Relaxed surfaces of Hf2VScGe4Se12 (C2)

Miller indices refer to the conventional cell with roughly a = 8.2 Å, b = 23.4 Å, c = 6.7 Å, beta = 127.7°. A slab's termination, or an adsorbate's site, needn't be the most stable one. Unless it was free, the lattice is the bulk crystal's, which may come from another functional.

A (11-1) slab (16 Ge, 8 Hf, 4 Sc, 48 Se and 4 V atoms), relaxed in RPBE with the first 46 atoms held:
80
Lattice="12.7207 0 0 -3.1565 13.5489 0 0 0 27.9151" pbc="T T F"
Hf 0.34 3.042 10.399
Hf -1.238 9.817 10.399
Sc 2.92 0.072 10.918
Sc 1.341 6.847 10.918
Se 9.169 0.21 11.114
Se 10.435 3.634 11.115
Se 7.591 6.985 11.114
Se 8.857 10.409 11.115
Ge 3.589 3.799 11.34
Ge 2.011 10.574 11.34
Se 0.455 0.735 11.873
Se -1.123 7.509 11.873
Hf 6.778 0.972 12.034
Hf 5.199 7.746 12.034
Se 1.377 4.458 12.397
Se -0.201 11.232 12.397
Se 4.212 1.611 12.864
Se 2.634 8.386 12.864
Ge 10.01 1.725 12.969
Ge 8.432 8.499 12.969
Se 7.809 2.53 13.946
Se 6.231 9.305 13.946
Se 5.198 5.798 13.969
Se 3.62 12.572 13.969
Ge 2.996 6.625 14.85
Ge 1.417 13.399 14.85
Se 8.593 6.726 14.993
Se 7.015 13.5 14.993
Se 11.446 3.786 15.397
Se 9.868 10.561 15.397
V 7.776 0.596 15.775
V 6.198 7.371 15.775
Se 1.215 0.858 15.86
Se -0.363 7.633 15.86
Ge 9.236 4.508 16.426
Ge 7.658 11.282 16.426
Se 5.456 1.396 16.622
Se 2.434 4.649 16.568
Se 3.877 8.171 16.622
Se 0.856 11.423 16.568
Hf 11.554 1.476 16.868
Hf 9.976 8.251 16.868
Sc -0.165 5.281 17.387
Sc -1.744 12.055 17.387
Se 6.084 5.419 17.583
Se 4.506 12.193 17.583
Se 8.39 1.336 7.536
Se 6.812 8.111 7.536
Ge 6.122 1.712 8.535
Ge 4.544 8.486 8.535
Se 11.562 1.649 8.574
Se 9.984 8.423 8.574
Se 0.226 5.395 8.917
Se -1.352 12.17 8.917
Se 2.703 2.437 9.37
Se 1.125 9.212 9.37
V 9.192 2.052 9.604
V 7.614 8.827 9.604
Ge 10.745 6.25 9.87
Ge 9.167 13.024 9.87
Se 3.986 6.413 9.99
Se 2.408 13.188 9.99
Se 7.064 3.144 10.369
Se 5.486 9.918 10.369
Se 8.892 2.063 17.581
Se 7.314 8.838 17.581
Ge 2.071 2.053 17.937
Ge 0.492 8.828 17.937
Se 10.076 5.921 18.337
Hf 3.624 6.288 18.309
Se 8.497 12.696 18.337
Hf 2.046 13.063 18.309
Se -0.172 2.826 18.897
Se -1.751 9.601 18.897
Se 1.128 6.685 19.339
Se -0.45 13.459 19.339
Ge 8.345 0.18 19.447
Ge 6.767 6.955 19.447
Se 6.165 0.488 20.497
Se 4.587 7.263 20.497

A (11-1) slab (16 Ge, 8 Hf, 4 Sc, 48 Se and 4 V atoms), relaxed in RPBE with the first 60 atoms held:
80
Lattice="12.7207 0 0 -3.1565 13.5489 0 0 0 27.9151" pbc="T T F"
Se 6.165 0.488 6.168
Se 4.587 7.263 6.168
Ge 8.345 0.18 7.218
Ge 6.767 6.955 7.218
Se 1.128 6.685 7.326
Se -0.45 13.459 7.326
Se -0.172 2.826 7.768
Se -1.751 9.601 7.768
Se 10.076 5.921 8.329
Se 8.497 12.696 8.329
Hf 3.624 6.288 8.356
Hf 2.046 13.063 8.356
Ge 2.071 2.053 8.728
Ge 0.492 8.828 8.728
Se 8.892 2.063 9.084
Se 6.084 5.419 9.082
Se 7.314 8.838 9.084
Se 4.506 12.193 9.082
Sc -0.165 5.281 9.278
Sc -1.744 12.055 9.278
Hf 11.554 1.476 9.797
Hf 9.976 8.251 9.797
Se 5.456 1.396 10.043
Se 3.877 8.171 10.043
Se 2.434 4.649 10.097
Se 0.856 11.423 10.097
Ge 9.236 4.508 10.239
Ge 7.658 11.282 10.239
Se 1.215 0.858 10.805
Se -0.363 7.633 10.805
V 7.776 0.596 10.89
V 6.198 7.371 10.89
Se 11.446 3.786 11.268
Se 9.868 10.561 11.268
Se 8.593 6.726 11.672
Se 7.015 13.5 11.672
Ge 2.996 6.625 11.815
Ge 1.417 13.399 11.815
Se 7.809 2.53 12.719
Se 5.198 5.798 12.696
Se 6.231 9.305 12.719
Se 3.62 12.572 12.696
Ge 10.01 1.725 13.696
Ge 8.432 8.499 13.696
Se 4.212 1.611 13.801
Se 2.634 8.386 13.801
Se 1.377 4.458 14.268
Se -0.201 11.232 14.268
Hf 6.778 0.972 14.631
Hf 5.199 7.746 14.631
Se 0.455 0.735 14.792
Se -1.123 7.509 14.792
Ge 3.589 3.799 15.325
Ge 2.011 10.574 15.325
Se 9.169 0.21 15.552
Se 10.435 3.634 15.55
Se 7.591 6.985 15.552
Se 8.857 10.409 15.55
Sc 2.92 0.072 15.747
Sc 1.341 6.847 15.747
Hf 0.336 3.03 16.319
Se 7.058 3.143 16.294
Hf -1.242 9.805 16.319
Se 5.479 9.918 16.294
Se 3.99 6.411 16.674
Se 2.412 13.185 16.674
Ge 10.744 6.244 16.789
Ge 9.166 13.018 16.789
V 9.187 2.056 17.057
V 7.609 8.831 17.057
Se 2.713 2.432 17.305
Se 1.135 9.206 17.305
Se 0.227 5.395 17.756
Se -1.352 12.169 17.756
Se 11.56 1.633 18.107
Ge 6.119 1.709 18.129
Se 9.982 8.407 18.107
Ge 4.541 8.484 18.129
Se 8.39 1.344 19.128
Se 6.812 8.118 19.128

A (11-1) slab with H added as an adsorbate (16 Ge, 1 H, 8 Hf, 4 Sc, 48 Se and 4 V atoms, net moment 0.6 μB), relaxed in RPBE with the first 60 atoms held:
81
Lattice="12.7207 0 0 -3.1565 13.5489 0 0 0 27.9151" pbc="T T F"
Se 8.39 1.336 6.286
Se 6.812 8.111 6.286
Se 11.562 1.649 7.324
Ge 6.122 1.712 7.285
Se 9.984 8.423 7.324
Ge 4.544 8.486 7.285
Se 0.226 5.395 7.667
Se -1.352 12.17 7.667
Se 2.703 2.437 8.12
Se 1.125 9.212 8.12
V 9.192 2.052 8.354
V 7.614 8.827 8.354
Ge 10.745 6.25 8.62
Ge 9.167 13.024 8.62
Se 3.986 6.413 8.74
Se 2.408 13.188 8.74
Hf 0.34 3.042 9.149
Se 7.064 3.144 9.119
Hf -1.238 9.817 9.149
Se 5.486 9.918 9.119
Sc 2.92 0.072 9.668
Sc 1.341 6.847 9.668
Se 9.169 0.21 9.864
Se 10.435 3.634 9.865
Se 7.591 6.985 9.864
Se 8.857 10.409 9.865
Ge 3.589 3.799 10.09
Ge 2.011 10.574 10.09
Se 0.455 0.735 10.623
Se -1.123 7.509 10.623
Hf 6.778 0.972 10.784
Hf 5.199 7.746 10.784
Se 1.377 4.458 11.147
Se -0.201 11.232 11.147
Se 4.212 1.611 11.614
Se 2.634 8.386 11.614
Ge 10.01 1.725 11.719
Ge 8.432 8.499 11.719
Se 7.809 2.53 12.696
Se 5.198 5.798 12.719
Se 6.231 9.305 12.696
Se 3.62 12.572 12.719
Ge 2.996 6.625 13.6
Ge 1.417 13.399 13.6
Se 8.593 6.726 13.743
Se 7.015 13.5 13.743
Se 11.446 3.786 14.147
Se 9.868 10.561 14.147
V 7.776 0.596 14.525
V 6.198 7.371 14.525
Se 1.215 0.858 14.61
Se -0.363 7.633 14.61
Ge 9.236 4.508 15.176
Ge 7.658 11.282 15.176
Se 2.434 4.649 15.318
Se 0.856 11.423 15.318
Se 5.456 1.396 15.372
Se 3.877 8.171 15.372
Hf 11.554 1.476 15.618
Hf 9.976 8.251 15.618
Sc -0.143 5.274 16.189
Sc -1.713 12.069 16.194
Se 4.42 12.118 16.197
Se 8.892 2.018 16.354
Se 6.006 5.325 16.36
Se 7.33 8.707 16.503
Ge 2.08 2.054 16.688
Ge 0.492 8.868 16.668
Se 10.108 5.915 17.086
Hf 3.5 6.305 17.061
Se 8.52 12.711 17.092
Hf 2.022 13.061 17.06
Se -0.164 2.835 17.65
Se -1.746 9.607 17.649
Ge 8.37 0.023 18.082
Ge 6.646 6.908 18.054
Se -0.434 13.465 18.126
Se 1.129 6.678 18.155
H 7.832 6.478 18.951
Se 4.646 7.325 19.224
Se 6.247 0.33 19.257

A (11-1) slab with H added as an adsorbate (16 Ge, 1 H, 8 Hf, 4 Sc, 48 Se and 4 V atoms, net moment 0.3 μB), relaxed in RPBE with the first 60 atoms held:
81
Lattice="12.7207 0 0 -3.1565 13.5489 0 0 0 27.9151" pbc="T T F"
Se 8.39 1.336 6.286
Se 6.812 8.111 6.286
Se 11.562 1.649 7.324
Ge 6.122 1.712 7.285
Se 9.984 8.423 7.324
Ge 4.544 8.486 7.285
Se 0.226 5.395 7.667
Se -1.352 12.17 7.667
Se 2.703 2.437 8.12
Se 1.125 9.212 8.12
V 9.192 2.052 8.354
V 7.614 8.827 8.354
Ge 10.745 6.25 8.62
Ge 9.167 13.024 8.62
Se 3.986 6.413 8.74
Se 2.408 13.188 8.74
Hf 0.34 3.042 9.149
Se 7.064 3.144 9.119
Hf -1.238 9.817 9.149
Se 5.486 9.918 9.119
Sc 2.92 0.072 9.668
Sc 1.341 6.847 9.668
Se 9.169 0.21 9.864
Se 10.435 3.634 9.865
Se 7.591 6.985 9.864
Se 8.857 10.409 9.865
Ge 3.589 3.799 10.09
Ge 2.011 10.574 10.09
Se 0.455 0.735 10.623
Se -1.123 7.509 10.623
Hf 6.778 0.972 10.784
Hf 5.199 7.746 10.784
Se 1.377 4.458 11.147
Se -0.201 11.232 11.147
Se 4.212 1.611 11.614
Se 2.634 8.386 11.614
Ge 10.01 1.725 11.719
Ge 8.432 8.499 11.719
Se 7.809 2.53 12.696
Se 5.198 5.798 12.719
Se 6.231 9.305 12.696
Se 3.62 12.572 12.719
Ge 2.996 6.625 13.6
Ge 1.417 13.399 13.6
Se 8.593 6.726 13.743
Se 7.015 13.5 13.743
Se 11.446 3.786 14.147
Se 9.868 10.561 14.147
V 7.776 0.596 14.525
V 6.198 7.371 14.525
Se 1.215 0.858 14.61
Se -0.363 7.633 14.61
Ge 9.236 4.508 15.176
Ge 7.658 11.282 15.176
Se 2.434 4.649 15.318
Se 0.856 11.423 15.318
Se 5.456 1.396 15.372
Se 3.877 8.171 15.372
Hf 11.554 1.476 15.618
Hf 9.976 8.251 15.618
Sc -0.183 5.214 16.153
Sc -1.718 12.075 16.191
Se 4.418 12.113 16.219
Se 6.086 5.339 16.348
Se 7.343 8.805 16.34
Se 8.9 2.007 16.358
Ge 0.481 9.047 16.557
Ge 2.092 2.06 16.676
Se 10.117 5.926 17.102
Hf 3.769 6.261 17.054
Se 8.503 12.703 17.091
Hf 2.048 13.078 17.085
Se -0.179 2.799 17.646
Se -1.734 9.636 17.641
Ge 8.399 0.022 18.097
Se -0.424 13.454 18.118
Ge 6.827 6.94 18.201
Se 1.384 5.911 18.423
H 1.197 7.226 19.083
Se 4.621 7.519 19.113
Se 6.261 0.399 19.249

A (11-1) slab with H added as an adsorbate (16 Ge, 1 H, 8 Hf, 4 Sc, 48 Se and 4 V atoms, net moment 0.4 μB), relaxed in RPBE with the first 60 atoms held:
81
Lattice="12.7207 0 0 -3.1565 13.5489 0 0 0 27.9151" pbc="T T F"
Se 6.165 0.488 6.168
Se 4.587 7.263 6.168
Ge 8.345 0.18 7.218
Ge 6.767 6.955 7.218
Se 1.128 6.685 7.326
Se -0.45 13.459 7.326
Se -0.172 2.826 7.768
Se -1.751 9.601 7.768
Se 10.076 5.921 8.329
Se 8.497 12.696 8.329
Hf 3.624 6.288 8.356
Hf 2.046 13.063 8.356
Ge 2.071 2.053 8.728
Ge 0.492 8.828 8.728
Se 8.892 2.063 9.084
Se 6.084 5.419 9.082
Se 7.314 8.838 9.084
Se 4.506 12.193 9.082
Sc -0.165 5.281 9.278
Sc -1.744 12.055 9.278
Hf 11.554 1.476 9.797
Hf 9.976 8.251 9.797
Se 5.456 1.396 10.043
Se 3.877 8.171 10.043
Se 2.434 4.649 10.097
Se 0.856 11.423 10.097
Ge 9.236 4.508 10.239
Ge 7.658 11.282 10.239
Se 1.215 0.858 10.805
Se -0.363 7.633 10.805
V 7.776 0.596 10.89
V 6.198 7.371 10.89
Se 11.446 3.786 11.268
Se 9.868 10.561 11.268
Se 8.593 6.726 11.672
Se 7.015 13.5 11.672
Ge 2.996 6.625 11.815
Ge 1.417 13.399 11.815
Se 7.809 2.53 12.719
Se 5.198 5.798 12.696
Se 6.231 9.305 12.719
Se 3.62 12.572 12.696
Ge 10.01 1.725 13.696
Ge 8.432 8.499 13.696
Se 4.212 1.611 13.801
Se 2.634 8.386 13.801
Se 1.377 4.458 14.268
Se -0.201 11.232 14.268
Hf 6.778 0.972 14.631
Hf 5.199 7.746 14.631
Se 0.455 0.735 14.792
Se -1.123 7.509 14.792
Ge 3.589 3.799 15.325
Ge 2.011 10.574 15.325
Se 9.169 0.21 15.552
Se 10.435 3.634 15.55
Se 7.591 6.985 15.552
Se 8.857 10.409 15.55
Sc 2.92 0.072 15.747
Sc 1.341 6.847 15.747
Se 6.767 3.241 16.195
Hf 0.432 3.052 16.299
Hf -1.24 9.781 16.309
Se 5.47 9.919 16.294
Se 3.991 6.41 16.675
Se 2.417 13.214 16.71
V 8.869 2.275 16.776
Ge 10.711 6.311 16.828
Ge 9.25 13.045 16.943
V 7.603 8.849 17.038
Se 2.768 2.462 17.302
Se 1.147 9.192 17.295
Se 0.221 5.409 17.733
Se -1.246 12.146 17.757
Ge 6.025 1.766 18.128
Ge 4.553 8.478 18.14
Se 10.018 8.46 18.146
Se -0.253 1.639 18.589
H 10.98 1.717 18.615
Se 8.441 1.618 18.949
Se 6.83 8.12 19.119

A (11-1) slab with OH added as an adsorbate (16 Ge, 1 H, 8 Hf, 1 O, 4 Sc, 48 Se and 4 V atoms), relaxed in RPBE with the first 60 atoms held:
82
Lattice="12.7207 0 0 -3.1565 13.5489 0 0 0 27.9151" pbc="T T F"
Se 8.39 1.336 6.286
Se 6.812 8.111 6.286
Se 11.562 1.649 7.324
Ge 6.122 1.712 7.285
Se 9.984 8.423 7.324
Ge 4.544 8.486 7.285
Se 0.226 5.395 7.667
Se -1.352 12.17 7.667
Se 2.703 2.437 8.12
Se 1.125 9.212 8.12
V 9.192 2.052 8.354
V 7.614 8.827 8.354
Ge 10.745 6.25 8.62
Ge 9.167 13.024 8.62
Se 3.986 6.413 8.74
Se 2.408 13.188 8.74
Hf 0.34 3.042 9.149
Se 7.064 3.144 9.119
Hf -1.238 9.817 9.149
Se 5.486 9.918 9.119
Sc 2.92 0.072 9.668
Sc 1.341 6.847 9.668
Se 9.169 0.21 9.864
Se 10.435 3.634 9.865
Se 7.591 6.985 9.864
Se 8.857 10.409 9.865
Ge 3.589 3.799 10.09
Ge 2.011 10.574 10.09
Se 0.455 0.735 10.623
Se -1.123 7.509 10.623
Hf 6.778 0.972 10.784
Hf 5.199 7.746 10.784
Se 1.377 4.458 11.147
Se -0.201 11.232 11.147
Se 4.212 1.611 11.614
Se 2.634 8.386 11.614
Ge 10.01 1.725 11.719
Ge 8.432 8.499 11.719
Se 7.809 2.53 12.696
Se 5.198 5.798 12.719
Se 6.231 9.305 12.696
Se 3.62 12.572 12.719
Ge 2.996 6.625 13.6
Ge 1.417 13.399 13.6
Se 8.593 6.726 13.743
Se 7.015 13.5 13.743
Se 11.446 3.786 14.147
Se 9.868 10.561 14.147
V 7.776 0.596 14.525
V 6.198 7.371 14.525
Se 1.215 0.858 14.61
Se -0.363 7.633 14.61
Ge 9.236 4.508 15.176
Ge 7.658 11.282 15.176
Se 2.434 4.649 15.318
Se 0.856 11.423 15.318
Se 5.456 1.396 15.372
Se 3.877 8.171 15.372
Hf 11.554 1.476 15.618
Hf 9.976 8.251 15.618
Sc -0.131 5.296 16.198
Se 6.015 5.345 16.192
Sc -1.743 12.093 16.182
Se 8.917 2.093 16.289
Se 4.472 12.268 16.285
Se 7.32 8.798 16.359
Ge 0.448 8.955 16.597
Ge 2.088 2.052 16.674
Hf 3.619 6.286 17.043
Se 10.087 5.924 17.095
Se 8.491 12.709 17.093
Hf 1.989 12.83 17.408
Se -0.148 2.858 17.64
Se -1.743 9.627 17.65
Se 1.156 6.872 18.043
Ge 8.299 0.323 18.123
Ge 6.803 6.788 18.09
Se -0.561 13.543 18.138
O 2.059 11.287 18.547
Se 6.188 1.101 18.994
Se 4.668 7.067 19.263
H 2.386 10.754 19.281

A (11-1) slab (16 Ge, 8 Hf, 4 Sc, 48 Se and 4 V atoms), relaxed in RPBE with the first 60 atoms held:
80
Lattice="12.7207 0 0 -3.1565 13.5489 0 0 0 27.9151" pbc="T T F"
Se 8.39 1.336 6.286
Se 6.812 8.111 6.286
Se 11.562 1.649 7.324
Ge 6.122 1.712 7.285
Se 9.984 8.423 7.324
Ge 4.544 8.486 7.285
Se 0.226 5.395 7.667
Se -1.352 12.17 7.667
Se 2.703 2.437 8.12
Se 1.125 9.212 8.12
V 9.192 2.052 8.354
V 7.614 8.827 8.354
Ge 10.745 6.25 8.62
Ge 9.167 13.024 8.62
Se 3.986 6.413 8.74
Se 2.408 13.188 8.74
Hf 0.34 3.042 9.149
Se 7.064 3.144 9.119
Hf -1.238 9.817 9.149
Se 5.486 9.918 9.119
Sc 2.92 0.072 9.668
Sc 1.341 6.847 9.668
Se 9.169 0.21 9.864
Se 10.435 3.634 9.865
Se 7.591 6.985 9.864
Se 8.857 10.409 9.865
Ge 3.589 3.799 10.09
Ge 2.011 10.574 10.09
Se 0.455 0.735 10.623
Se -1.123 7.509 10.623
Hf 6.778 0.972 10.784
Hf 5.199 7.746 10.784
Se 1.377 4.458 11.147
Se -0.201 11.232 11.147
Se 4.212 1.611 11.614
Se 2.634 8.386 11.614
Ge 10.01 1.725 11.719
Ge 8.432 8.499 11.719
Se 7.809 2.53 12.696
Se 5.198 5.798 12.719
Se 6.231 9.305 12.696
Se 3.62 12.572 12.719
Ge 2.996 6.625 13.6
Ge 1.417 13.399 13.6
Se 8.593 6.726 13.743
Se 7.015 13.5 13.743
Se 11.446 3.786 14.147
Se 9.868 10.561 14.147
V 7.776 0.596 14.525
V 6.198 7.371 14.525
Se 1.215 0.858 14.61
Se -0.363 7.633 14.61
Ge 9.236 4.508 15.176
Ge 7.658 11.282 15.176
Se 2.434 4.649 15.318
Se 0.856 11.423 15.318
Se 5.456 1.396 15.372
Se 3.877 8.171 15.372
Hf 11.554 1.476 15.618
Hf 9.976 8.251 15.618
Sc -0.133 5.289 16.197
Se 6.005 5.347 16.206
Sc -1.711 12.066 16.197
Se 4.431 12.121 16.215
Se 8.891 2.028 16.35
Se 7.313 8.803 16.351
Ge 2.069 2.065 16.679
Ge 0.491 8.847 16.675
Se 10.083 5.922 17.092
Hf 3.604 6.287 17.057
Se 8.502 12.699 17.092
Hf 2.033 13.06 17.056
Se -0.168 2.832 17.653
Se -1.746 9.605 17.653
Ge 8.372 0.038 18.099
Se 1.144 6.711 18.114
Ge 6.793 6.811 18.09
Se -0.434 13.482 18.113
Se 6.236 0.351 19.252
Se 4.664 7.117 19.253
